Crystal record: CuSc4AlTe8 (P-42m)

CuSc4AlTe8 was derived from CuGa4AlTe8 (P-42m; itself a constructed crystal) by replacing Ga by Sc.

Method
PBEsol: plane-wave DFT (VASP), gave the structure
evGW0@r2SCAN: many-body GW (VASP), at the PBEsol geometry
PET-OMat-S: machine-learned potential, relaxed for itself

Computing times, on virtual CPUs of a shared Intel Xeon server
Method | k-points | One run
PBEsol (VASP) | 6×6×3 | 2.7 min on 6 CPUs
HSE06 (VASP) | 3×3×2 | 7.8 min on 16 CPUs
evGW0@r2SCAN (VASP) | 2×2×1 | 25 min on 16 CPUs
PET-OMat-S | n/a | under 1 s on 1 CPU
One run is the wall time to compute the 14-atom cell from scratch, at fixed geometry with those k-points, plus any analysis of its bands, orbitals and charges, which differs between methods.

The evGW0@r2SCAN gap is rough, as its basis and k-mesh aren't fully converged. Spin-orbit coupling is left out of the properties listed below, though the crystal holds Te.

Structure
The crystal is tetragonal (P-42m). Its primitive cell in POSCAR format:
CuSc4AlTe8
1.0
0 4.3655 -4.3655
0 4.3655 4.3655
12.2651 0 0
Al Cu Sc Te
1 1 4 8
Direct
0.5 0.5 0.5
0 0 0
0 0.5 0.2436
0.5 0 0.7564
0 0.5 0.7564
0.5 0 0.2436
0.24 0.24 0.3899
0.24 0.76 0.6101
0.76 0.76 0.3899
0.76 0.24 0.6101
0.2538 0.2538 0.8905
0.2538 0.7462 0.1095
0.7462 0.7462 0.8905
0.7462 0.2538 0.1095

Sc has 4 Te at 2.73 to 2.83 Å; Al has 4 Te at 2.64 Å; Cu has 4 Te at 2.59 Å.

Properties
Property | Method and value
Band gap (eV) | PBEsol gives 0.79, evGW0@r2SCAN gives 1.95
Formation energy (eV/atom) | PBEsol gives −0.663, PET-OMat-S gives −0.743
Volume per atom (Å³) | PBEsol gives 33.39, PET-OMat-S gives 35.97
Harmonic-mean electron mass (m_e) | PBEsol gives 0.515
Harmonic-mean hole mass (m_e) | PBEsol gives 0.86

In PBEsol the gap is direct; the valence edge is mainly Te p and Cu d; the conduction edge is mainly Sc d.

Stability
At 0 K, PET-OMat-S finds it unstable against strain.